Relaxed structures: P6/mmm YbSi2(11-20) on P63/mmc InSe(0001)

1 cell of YbSi2(11-20) on 2 of InSe(0001), with [0001] along [11-20]; the film is strained by +0.7% and −4.0% in the plane and +1.0% along its normal. The learned potential PET-MAD placed the film on the substrate, for up to three pairs of terminations. DFT then relaxed up to 6 Å on each side of the interface, with the rest of the substrate held and the rest of the film rigid, and the same atoms of each slab alone.

The interface (12 In, 12 Se, 12 Si and 6 Yb atoms), relaxed in r2SCAN+rVV10:
42
Lattice="4.0256 0 0 0 6.9726 0 0 0 50.4" pbc="T T F"
Se 0.006 2.33 7.387
Se 2.019 5.816 7.387
In 2.019 1.17 8.656
In 0.006 4.656 8.656
In 2.013 1.162 11.454
In 0 4.648 11.454
Se 0 2.324 12.722
Se 2.013 5.81 12.722
Se 2.013 1.162 15.851
Se 0 4.648 15.851
In 0 2.324 17.118
In 2.013 5.81 17.118
In 0 2.324 19.91
In 2.013 5.81 19.91
Se 2.013 1.162 21.177
Se 0 4.648 21.177
Se 0 2.324 24.306
Se 2.013 5.81 24.306
In 2.013 1.157 25.571
In 0 4.657 25.579
In 2.014 1.162 28.36
In 0.001 4.623 28.383
Se 0.001 2.306 29.634
Se 2.014 5.803 29.677
Si 4.014 1.094 32.716
Si 4.014 3.505 32.717
Yb 2.001 5.786 32.748
Yb 2.001 2.298 34.741
Si 4.014 4.607 34.754
Si 4.013 6.962 34.754
Si 4.014 1.141 36.773
Si 4.012 3.455 36.772
Yb 2.001 5.785 36.804
Yb 2.001 2.302 38.742
Si 4.016 4.615 38.753
Si 4.011 6.957 38.755
Si 4.009 1.13 40.806
Si 4.014 3.481 40.809
Yb 2.001 5.791 40.792
Yb 2.002 2.308 42.892
Si 4.011 4.62 42.857
Si 4.014 6.97 42.853

The strained slab of P6/mmm YbSi2(11-20) alone (12 Si and 6 Yb atoms), relaxed in r2SCAN+rVV10:
18
Lattice="4.0256 0 0 0 6.9726 0 0 0 24" pbc="T T F"
Si 4.012 1.089 6.955
Si 4.012 3.496 6.955
Yb 1.999 5.779 7.088
Yb 1.999 2.292 9.01
Si 4.013 4.595 9.004
Si 4.012 6.962 9.004
Si 4.013 1.132 11.027
Si 4.011 3.449 11.025
Yb 1.999 5.777 11.059
Yb 1.999 2.292 12.998
Si 4.015 4.605 13.008
Si 4.01 6.947 13.01
Yb 2 5.782 15.047
Si 4.008 1.12 15.062
Si 4.013 3.472 15.065
Yb 2.001 2.298 17.148
Si 4.01 4.611 17.113
Si 4.013 6.96 17.109
